Relaxed point defects in InP (F-43m)

Each is one defect in a periodic cell, named by the atoms that it adds and removes. Nearby atoms may have rearranged, and its site needn't be the most stable one. Unless it was free, the lattice is the bulk crystal's, which may come from another functional.

One interstitial As atom (AsIn27P27, charge -3), loosely relaxed in r2SCAN+rVV10:
55
Lattice="-8.8286 0 8.8286 0 8.8286 8.8286 -8.8286 8.8286 0" pbc="T T T"
In -5.9 8.796 2.913
In -8.844 11.74 2.988
P -10.321 10.181 4.325
P -4.369 4.386 4.373
P -7.359 7.275 4.361
In -8.831 8.782 5.837
In -11.674 11.733 5.796
In -5.857 5.861 5.857
In -2.911 8.791 5.902
In -5.876 11.753 5.886
In -6.363 0.662 6.37
P -7.34 4.4 7.338
P -10.31 7.28 7.307
P -7.326 10.199 7.338
P -10.245 13.152 7.272
P -4.358 7.271 7.363
P -13.105 10.428 7.377
In -8.278 0.608 8.292
P -8.469 15.832 8.451
In -8.818 5.869 8.816
In -11.771 8.791 8.763
In -5.83 8.776 8.84
In -8.79 11.727 8.795
In -2.976 11.731 8.847
In -11.682 14.592 8.823
In -14.641 11.827 8.863
P -10.081 16.072 10.078
P -13.258 7.34 10.248
P -10.293 4.382 10.296
P -7.307 7.276 10.313
P -10.264 10.22 10.266
P -4.314 10.175 10.331
P -7.263 13.148 10.253
P -13.174 13.224 10.333
P -16.12 10.405 10.38
In -11.755 5.9 11.737
In -5.79 11.724 11.681
In -8.819 14.595 11.681
In -11.688 17.306 11.705
In -8.769 8.787 11.768
In -11.752 11.668 11.75
In -14.675 14.612 11.832
P -7.377 10.417 13.108
P -10.261 7.335 13.247
P -13.239 10.232 13.246
P -10.331 13.224 13.172
P -16.238 13.177 13.266
P -13.316 16.12 13.315
In -8.864 11.823 14.635
In -11.828 14.614 14.671
In -17.553 14.847 14.835
As -15.051 15.813 15.035
P -10.37 10.393 16.124
P -13.249 13.172 16.244
In -14.847 14.841 17.537

One interstitial As atom (AsIn27P27, charge -1), loosely relaxed in r2SCAN+rVV10:
55
Lattice="-8.8286 0 8.8286 0 8.8286 8.8286 -8.8286 8.8286 0" pbc="T T T"
In -5.848 5.869 0.041
In -8.819 11.707 2.919
P -10.306 10.213 4.339
P -4.383 4.379 4.389
P -7.337 7.333 4.361
In -5.834 0.319 5.835
In -8.836 3.061 5.829
In -5.839 5.904 5.84
In -8.821 8.807 5.843
In -11.733 11.707 5.817
In -0.051 5.878 5.862
P -7.333 4.459 7.332
P -10.306 7.337 7.328
P -4.359 7.336 7.339
P -7.33 10.236 7.332
P -10.313 13.124 7.293
P -13.188 10.391 7.402
P -8.253 15.632 8.257
In -8.796 0.248 8.791
In -5.833 3.064 8.835
In -8.827 5.907 8.826
In -11.759 8.818 8.8
In -5.842 8.809 8.822
In -8.791 11.745 8.791
In -2.907 11.706 8.828
In -11.693 14.671 8.781
P -10.206 16.141 10.21
P -10.269 4.377 10.279
P -13.207 7.346 10.291
P -7.328 7.339 10.307
P -4.332 10.211 10.31
P -10.28 10.284 10.277
P -16.092 10.361 10.278
P -7.281 13.119 10.31
P -13.196 13.296 10.325
In -11.742 5.848 11.744
In -14.691 8.822 11.743
In -5.808 11.706 11.736
In -11.753 11.756 11.747
In -8.774 14.666 11.687
In -11.719 17.457 11.727
In -8.802 8.824 11.755
In -14.733 14.688 11.833
P -10.289 7.351 13.208
P -13.229 10.293 13.225
P -7.399 10.39 13.189
P -16.234 13.148 13.213
P -10.321 13.292 13.188
P -13.253 16.178 13.255
In -11.747 8.825 14.686
In -14.706 11.767 14.71
In -11.826 14.684 14.726
As -15.235 15.644 15.238
P -10.279 10.36 16.092
P -13.193 13.137 16.234

One interstitial As atom (AsIn27P27, charge +1), loosely relaxed in r2SCAN+rVV10:
55
Lattice="-8.8286 0 8.8286 0 8.8286 8.8286 -8.8286 8.8286 0" pbc="T T T"
In -5.865 5.856 0.034
In -5.867 2.932 2.959
In -8.797 5.856 2.969
In -2.887 5.866 2.993
In -5.779 8.761 3.05
In -8.93 11.692 3.258
P -4.394 4.397 4.436
P -7.327 7.304 4.463
P -10.422 10.148 4.471
In -5.83 5.863 5.947
In -8.8 8.811 5.886
In -2.912 8.792 5.917
In -11.769 11.749 5.903
In -5.856 11.733 5.939
In -8.821 14.696 5.946
P -10.411 7.374 7.237
P -13.189 10.141 7.249
P -4.373 7.336 7.406
P -7.355 10.264 7.372
P -10.289 13.189 7.373
P -7.385 4.307 7.459
In -8.88 6.199 8.769
In -5.837 8.851 8.834
In -14.4 11.665 8.764
In -8.81 11.745 8.849
In -2.927 11.731 8.831
In -11.718 14.688 8.845
In -8.864 17.581 8.8
In -11.758 8.802 8.857
P -8.099 3.689 9.546
P -10.2 4.324 10.266
P -13.199 7.308 10.329
P -7.337 7.421 10.312
As -16.195 10.269 10.308
P -10.283 10.262 10.307
P -4.392 10.295 10.324
P -13.148 13.187 10.305
P -7.342 13.211 10.318
P -10.277 16.135 10.331
In -6.05 5.675 11.614
In -11.853 17.536 11.746
In -8.816 8.847 11.817
In -11.713 11.733 11.81
P -13.363 16.023 13.122
P -10.254 7.338 13.281
P -13.19 10.289 13.298
P -7.326 10.289 13.264
P -16.195 13.188 13.339
P -10.263 13.214 13.268
In -11.852 14.65 14.635
In -14.736 17.531 14.638
In -8.823 11.722 14.729
P -10.287 10.265 16.201
P -13.224 13.216 16.219
P -16.16 16.139 16.216

One interstitial As atom (AsIn27P27, charge -2, atomic moments summing to 0.5 μB), loosely relaxed in r2SCAN+rVV10:
55
Lattice="-8.8286 0 8.8286 0 8.8286 8.8286 -8.8286 8.8286 0" pbc="T T T"
In -8.833 11.723 2.943
P -10.313 10.189 4.312
P -4.375 4.383 4.378
P -7.355 7.297 4.355
In -5.849 5.884 5.845
In -8.828 8.797 5.834
In -11.698 11.712 5.784
In -5.875 11.75 5.884
In -8.8 14.769 5.98
In -6.24 0.548 6.243
P -7.332 4.423 7.331
P -10.307 7.307 7.313
P -7.327 10.21 7.336
P -10.287 13.119 7.295
P -4.355 7.293 7.356
P -13.135 10.432 7.408
In -8.318 0.514 8.325
P -8.442 15.758 8.434
In -8.816 5.888 8.814
In -11.772 8.79 8.785
In -5.828 8.794 8.834
In -8.793 11.715 8.798
In -2.935 11.718 8.84
In -11.691 14.622 8.818
In -14.616 11.904 8.87
P -10.074 16.091 10.073
P -10.276 4.384 10.281
P -13.245 7.325 10.261
P -7.312 7.305 10.309
P -10.275 10.231 10.278
P -4.304 10.182 10.323
P -16.076 10.405 10.32
P -7.284 13.119 10.288
P -13.17 13.278 10.366
In -11.747 5.871 11.737
In -14.712 8.797 11.734
In -5.781 11.707 11.7
In -8.814 14.62 11.687
In -11.692 17.316 11.709
In -8.788 8.786 11.772
In -11.756 11.687 11.754
In -14.704 14.661 11.85
P -7.408 10.426 13.137
P -10.269 7.322 13.241
P -13.237 10.244 13.239
P -16.24 13.156 13.247
P -10.361 13.274 13.167
P -13.346 16.178 13.347
In -8.873 11.896 14.617
In -11.737 8.796 14.712
In -11.844 14.66 14.698
As -15.12 15.706 15.104
P -10.317 10.396 16.083
P -13.229 13.153 16.244
In -14.808 14.769 17.612

One interstitial As atom (AsIn27P27, atomic moments summing to 0.5 μB), loosely relaxed in r2SCAN+rVV10:
55
Lattice="-8.8286 0 8.8286 0 8.8286 8.8286 -8.8286 8.8286 0" pbc="T T T"
In -5.781 5.754 0.118
In -8.83 11.715 2.901
P -4.389 4.395 4.392
P -7.337 7.346 4.376
P -10.298 10.243 4.358
In -5.755 0.288 5.779
In -8.823 3.03 5.844
In -0.12 5.747 5.786
In -5.851 5.902 5.849
In -11.755 11.718 5.824
In -8.816 8.82 5.851
P -7.334 4.447 7.333
P -10.293 7.344 7.328
P -4.376 7.346 7.339
P -7.333 10.262 7.333
P -10.341 13.129 7.326
P -13.187 10.368 7.403
P -8.14 15.628 8.138
In -5.845 3.039 8.825
In -8.819 5.9 8.815
In -11.744 8.817 8.803
In -5.853 8.82 8.815
In -8.798 11.743 8.799
In -2.901 11.72 8.828
In -11.722 14.701 8.795
In -8.842 0.205 8.85
P -10.249 16.167 10.248
P -10.273 4.394 10.275
P -7.331 7.344 10.291
P -13.212 7.356 10.294
P -4.358 10.245 10.296
P -16.103 10.345 10.279
P -10.28 10.282 10.288
P -7.32 13.13 10.341
P -13.2 13.278 10.311
In -11.745 5.86 11.747
In -11.751 11.764 11.749
In -8.795 14.701 11.718
In -11.725 17.541 11.723
In -14.695 8.831 11.757
In -8.799 8.815 11.75
In -5.821 11.716 11.758
In -14.712 14.707 11.788
P -10.289 7.354 13.217
P -13.222 10.299 13.226
P -7.39 10.357 13.2
P -16.205 13.156 13.18
P -10.304 13.274 13.199
P -13.214 16.19 13.209
In -11.755 8.828 14.696
In -14.707 11.767 14.704
In -11.787 14.708 14.7
As -15.287 15.634 15.29
P -10.276 10.34 16.11
P -13.177 13.159 16.198

One interstitial As atom (AsIn27P27, charge +2, atomic moments summing to 0.5 μB), loosely relaxed in r2SCAN+rVV10:
55
Lattice="-8.8286 0 8.8286 0 8.8286 8.8286 -8.8286 8.8286 0" pbc="T T T"
In -5.841 5.858 0.026
As -9.083 9.144 2.683
In -5.886 2.943 2.96
P -4.403 4.413 4.406
P -7.341 7.355 4.416
P -10.304 10.294 4.44
In -5.877 0.005 5.883
In -8.791 2.944 5.872
In -11.732 5.858 5.92
In -5.871 5.88 5.883
In -5.839 11.746 5.923
In -3.011 3.025 5.978
In -8.795 8.808 5.976
P -7.346 4.414 7.355
P -10.292 7.343 7.379
P -4.402 7.359 7.353
P -13.213 10.262 7.376
P -7.331 10.304 7.378
P -10.248 13.23 7.38
In -11.746 2.927 8.835
In -5.781 3.024 8.755
In -2.987 5.828 8.774
In -8.794 5.903 8.827
In -5.886 8.806 8.825
In -11.729 8.821 8.861
In -8.804 11.748 8.86
P -10.321 4.456 10.265
P -13.213 7.343 10.296
P -7.333 7.345 10.312
P -16.15 10.297 10.287
P -10.269 10.284 10.321
P -4.443 10.323 10.269
P -13.206 13.232 10.342
P -7.329 13.225 10.299
P -10.277 16.176 10.316
In -8.806 3.196 11.785
In -11.76 5.904 11.789
In -14.612 8.812 11.793
In -8.801 8.817 11.781
In -3.165 8.824 11.792
In -11.728 11.748 11.787
In -8.79 14.63 11.799
In -14.702 14.721 11.774
P -10.272 7.345 13.248
P -7.336 10.285 13.248
P -13.21 10.305 13.26
P -10.288 13.224 13.261
P -16.109 13.264 13.311
P -13.251 16.126 13.307
In -11.758 8.806 14.697
In -17.646 14.723 14.716
P -10.312 10.321 16.14
P -13.211 13.225 16.206
P -16.111 16.127 16.166
In -8.797 8.822 17.429

One interstitial As atom (AsIn64P64, charge +3), relaxed in r2SCAN+rVV10:
129
Lattice="-11.7714 0 11.7714 0 11.7714 11.7714 -11.7714 11.7714 0" pbc="T T T"
As -11.773 11.773 2.938
P -4.421 4.419 4.392
P -7.358 7.356 4.388
P -10.34 10.33 4.372
P -13.215 13.203 4.385
In -5.891 5.889 5.893
In -3.019 3.018 5.958
In -8.761 8.76 5.954
In -11.777 11.775 6.098
P -7.362 4.41 7.351
P -10.326 7.356 7.357
P -4.415 7.358 7.353
P -13.279 10.266 7.403
P -7.356 10.326 7.358
P -16.19 13.226 7.359
P -10.268 13.278 7.403
P -13.225 16.19 7.361
In -5.886 2.956 8.828
In -8.818 5.889 8.823
In -2.956 5.888 8.83
In -5.888 8.82 8.826
In -11.768 8.822 8.864
In -14.727 11.779 8.864
In -8.824 11.767 8.864
In -11.781 14.725 8.864
P -10.321 4.419 10.293
P -13.256 7.356 10.297
P -7.359 7.358 10.3
P -16.189 10.288 10.298
P -10.302 10.3 10.31
P -4.419 10.325 10.295
P -19.127 13.225 10.295
P -13.241 13.239 10.309
P -7.358 13.256 10.298
P -16.182 16.181 10.304
P -10.29 16.187 10.299
P -13.222 19.126 10.297
In -8.755 3.018 11.695
In -3.015 8.759 11.699
In -11.767 5.922 11.76
In -5.883 5.888 11.759
In -14.711 8.835 11.775
In -8.833 8.83 11.773
In -17.623 11.779 11.76
In -11.773 11.771 11.783
In -5.924 11.767 11.762
In -14.712 14.708 11.776
In -8.837 14.71 11.776
In -11.781 17.621 11.762
P -13.279 4.459 13.206
P -16.189 7.356 13.229
P -10.302 7.365 13.243
P -19.083 10.266 13.206
P -13.244 10.297 13.242
P -7.368 10.301 13.243
P -16.178 13.239 13.246
P -10.301 13.241 13.242
P -4.462 13.279 13.206
P -13.243 16.174 13.245
P -7.359 16.188 13.229
P -10.268 19.08 13.207
P -22.1 13.202 13.273
P -19.125 16.19 13.261
P -16.188 19.127 13.265
P -13.205 22.099 13.283
In -11.773 3.155 14.713
In -14.725 5.922 14.718
In -8.82 5.922 14.708
In -17.622 8.822 14.717
In -11.772 8.84 14.713
In -5.924 8.822 14.708
In -20.385 11.776 14.71
In -14.703 11.771 14.713
In -8.842 11.771 14.713
In -3.16 11.775 14.717
In -17.622 14.726 14.707
In -11.773 14.7 14.713
In -5.924 14.726 14.719
In -14.725 17.621 14.707
In -8.823 17.62 14.719
In -11.774 20.382 14.714
P -13.242 7.365 16.182
P -16.177 10.3 16.183
P -10.301 10.298 16.184
P -13.245 13.241 16.185
P -7.367 13.24 16.181
P -19.083 13.279 16.22
P -22.038 16.23 16.22
P -16.188 16.187 16.198
P -10.304 16.173 16.182
P -19.128 19.128 16.198
P -13.28 19.08 16.22
P -16.234 22.037 16.22
In -11.772 11.771 17.643
In -11.778 5.922 17.666
In -14.712 8.83 17.652
In -8.835 8.835 17.651
In -17.622 11.767 17.663
In -5.923 11.779 17.666
In -20.591 14.727 17.668
In -14.71 14.71 17.65
In -8.833 14.709 17.651
In -11.766 17.621 17.663
In -17.658 17.66 17.662
In -14.726 20.592 17.666
P -13.243 10.3 19.116
P -10.304 13.24 19.117
P -16.188 13.256 19.128
P -19.127 16.19 19.131
P -13.256 16.187 19.128
P -22.06 19.128 19.128
P -16.19 19.128 19.13
P -19.129 22.059 19.128
In -11.778 8.821 20.561
In -14.723 11.767 20.561
In -8.82 11.779 20.562
In -17.659 14.721 20.598
In -11.765 14.725 20.562
In -20.597 17.66 20.6
In -14.721 17.66 20.597
In -17.66 20.597 20.599
P -13.279 13.279 22.024
P -22.038 22.037 22.023
P -16.191 16.191 22.066
P -19.129 19.128 22.068
In -11.77 11.775 23.326
In -14.728 14.728 23.529
In -17.66 17.66 23.536
In -20.593 20.592 23.532
